Relaxed surfaces of Th4PaBi3O15 (R3m)

Miller indices refer to the conventional cell with roughly a = 7.9 Å, c = 19.3 Å. A slab's termination, or an adsorbate's site, needn't be the most stable one. Unless it was free, the lattice is the bulk crystal's, which may come from another functional.

A (10-11) slab (6 Bi, 30 O, 2 Pa and 8 Th atoms), relaxed in r2SCAN with the first 23 atoms held:
46
Lattice="7.8313 0 0 -3.9157 6.9185 0 0 0 26.9967" pbc="T T F"
O 3.916 4.52 10.92
O 0 4.705 11.133
O 1.821 1.184 11.238
O 6.01 1.184 11.238
Th 0 2.457 11.911
Bi -1.851 5.782 11.892
Bi 1.851 5.782 11.892
Th 3.916 2.309 11.967
O 0 6.901 12.701
O 2.003 3.491 12.777
O 5.828 3.491 12.777
O 0 2.214 14.22
O 3.916 2.14 14.412
O -1.73 5.756 14.497
O 1.73 5.756 14.497
Th 1.962 3.415 15.165
Th 5.869 3.415 15.165
Pa 0 6.833 15.182
Bi 0 0.032 15.272
O 3.916 4.573 15.908
O 1.905 1.121 15.993
O 5.927 1.121 15.993
O 0 4.383 16.029
O 3.916 0.123 7.964
O 2.321 3.469 8.017
O 5.51 3.469 8.017
O 3.916 6.83 8.087
Bi 0 4.922 8.735
Th 1.945 1.201 8.798
Th 5.887 1.201 8.798
Pa 3.916 4.59 8.795
O 0 2.326 9.519
O -1.884 5.807 9.605
O 1.884 5.807 9.605
O 3.916 2.165 9.706
O 0 6.754 17.325
O 3.916 6.906 17.491
O 2.18 3.3 17.599
O 5.651 3.3 17.599
Bi 1.82 1.143 18.213
Bi 6.011 1.143 18.213
Th 3.916 4.7 18.283
Th 0 4.597 18.368
O 0 2.247 18.892
O -1.954 5.53 19.115
O 1.954 5.53 19.115

A (11-20) slab (9 Bi, 45 O, 3 Pa and 12 Th atoms), relaxed in r2SCAN:
69
Lattice="7.9497 0 0 0.235 11.1567 0 0 0 27.64" pbc="T T F"
O 1.877 2.742 8.008
O 6.173 5.684 7.996
O 6.093 2.943 8.141
Bi 4.427 4.328 8.058
Th 0.175 4.177 8.177
O 1.887 5.823 8.227
O 0.286 8.101 9.788
Th 2.16 1.546 9.894
O 4.09 2.878 9.917
O 4.155 5.467 9.893
O 3.985 0.158 9.957
Bi 5.842 1.511 9.983
O 0.171 2.755 10.014
O 7.979 5.474 10.048
Pa 2.06 6.918 9.992
Th 6.102 6.958 9.958
O 3.991 8.14 9.966
O 1.88 0.029 11.702
O 2.096 5.589 11.726
Th 4.126 9.749 11.731
O 6.005 2.745 11.81
Bi 4.063 4.133 11.766
O 6.126 8.412 11.814
O 2.107 2.772 11.899
Th 8.028 4.141 11.934
O 2.089 8.364 11.886
Bi 0.212 9.717 11.94
O 5.847 0.054 12.048
O 6.022 5.661 11.955
Th 2.016 1.298 13.82
Pa 5.926 1.284 13.82
O 4.159 2.462 13.82
O 7.901 2.657 13.82
O 8.05 5.526 13.82
Bi 2.1 7.117 13.82
Th 6.198 7.069 13.82
O 4.163 8.141 13.82
O 0.192 8.423 13.82
O 4.038 10.96 13.82
O 8.171 11.092 13.82
O 5.847 0.054 15.592
O 2.107 2.772 15.741
Th 8.028 4.141 15.706
O 6.022 5.661 15.685
Bi 0.212 9.717 15.7
O 6.005 2.745 15.83
O 2.089 8.364 15.754
O 6.126 8.412 15.826
O 1.88 0.029 15.938
Bi 4.063 4.133 15.873
O 2.096 5.589 15.914
Th 4.126 9.749 15.909
O 0.171 2.755 17.626
O 7.979 5.474 17.592
Pa 2.06 6.918 17.648
O 3.985 0.158 17.683
Th 2.16 1.546 17.746
Bi 5.842 1.511 17.657
O 4.09 2.878 17.723
O 4.155 5.467 17.747
Th 6.102 6.958 17.682
O 3.991 8.14 17.674
O 0.286 8.101 17.852
O 1.887 5.823 19.413
O 6.093 2.943 19.499
Th 0.175 4.177 19.463
O 1.877 2.742 19.632
Bi 4.427 4.328 19.582
O 6.173 5.684 19.644

A (0001) slab (6 Bi, 30 O, 2 Pa and 8 Th atoms), relaxed in r2SCAN with the first 23 atoms held:
46
Lattice="7.8313 0 0 -3.9157 6.7821 0 0 0 27.1181" pbc="T T F"
O 0 4.521 10.958
O 1.821 1.052 11.092
O 6.01 1.052 11.092
O 3.916 4.679 11.092
Th -1.953 3.394 11.917
Th 1.953 3.394 11.917
Th 0 6.777 11.917
Th 0 0 12.076
O 3.916 2.261 12.55
O 0 2.313 12.769
O -1.913 5.626 12.769
O 1.913 5.626 12.769
O 3.916 0.263 14.349
O 2.185 3.26 14.349
O 5.646 3.26 14.349
O 0 0 14.455
Pa 3.916 2.261 15.143
Bi 0 2.137 15.224
Bi -2.065 5.713 15.224
Bi 2.065 5.713 15.224
O 1.905 1.1 16.017
O 5.927 1.1 16.017
O 3.916 4.583 16.017
O 3.916 2.261 7.776
O 0 2.568 7.967
O -1.691 5.498 7.967
O 1.691 5.498 7.967
Pa 0 4.521 8.62
Bi 2.136 1.233 8.658
Bi 5.695 1.233 8.658
Bi 3.916 4.315 8.658
O 3.916 0.217 9.584
O 2.146 3.283 9.584
O 5.686 3.283 9.584
O 3.916 2.261 17.481
O 0 2.489 17.681
O -1.761 5.538 17.681
O 1.761 5.538 17.681
Th 1.978 1.142 18.383
Th 5.853 1.142 18.383
Th 3.916 4.498 18.383
Th 0 4.521 18.791
O 0 0 19.045
O 3.916 0.108 19.324
O 2.052 3.337 19.324
O 5.78 3.337 19.324

A (10-14) slab (9 Bi, 45 O, 3 Pa and 12 Th atoms), relaxed in r2SCAN with the first 35 atoms held:
69
Lattice="7.8313 0 0 0 11.1592 0 0 0 27.5876" pbc="T T F"
Th 0 1.691 11.648
O 1.821 0.262 11.83
O 6.01 0.262 11.83
Th 3.916 1.602 11.78
O 2.003 3.034 11.764
O 5.828 3.034 11.764
Pa 0 7.152 11.812
Bi 3.916 7.3 11.819
O 2.011 8.605 11.784
O 5.82 8.605 11.784
O 1.73 5.877 11.87
O 6.101 5.877 11.87
O 0 8.306 13.627
O 3.916 0.119 13.717
O 0 2.818 13.678
O 3.916 5.719 13.705
O 3.916 8.581 13.695
Bi 2.065 9.898 13.697
Bi 5.767 9.898 13.697
Th 1.962 4.344 13.762
Th 5.869 4.344 13.762
O 3.916 2.868 13.879
O 0 5.633 13.913
Th 3.916 7.187 15.622
O 1.913 8.53 15.738
O 5.919 8.53 15.738
O 2.185 0.214 15.844
O 5.646 0.214 15.844
Pa 3.916 1.488 15.786
Bi 0 1.636 15.793
O 1.905 2.942 15.758
O 5.927 2.942 15.758
O 2.094 5.758 15.804
O 5.737 5.758 15.804
Th 0 7.098 15.754
O 2.367 0.086 7.908
O 5.464 0.086 7.908
Bi 0 1.672 7.888
O 1.955 2.817 7.995
O 5.876 2.817 7.995
Pa 3.916 1.496 8.122
O 0 0.337 9.614
O 3.916 8.672 9.715
O 3.916 2.801 9.802
O 0 3.049 9.754
Bi 1.798 4.339 9.802
Bi 6.033 4.339 9.802
O 0 5.646 9.832
Th 1.983 9.931 9.833
Th 5.849 9.931 9.833
O 3.916 0.197 9.997
O 0 8.673 9.988
O 0 5.424 17.538
O 3.916 2.69 17.579
O 3.916 8.457 17.636
O 0 0.142 17.666
O 3.916 0.111 17.734
O 0 2.813 17.651
Bi 1.791 4.181 17.661
Bi 6.04 4.181 17.661
O 0 8.561 17.703
Th 1.952 9.84 17.687
Th 5.879 9.84 17.687
Th 3.916 1.459 19.512
Th 0 1.353 19.572
O 1.922 2.686 19.64
O 5.91 2.686 19.64
O 1.941 11.137 19.65
O 5.891 11.137 19.65
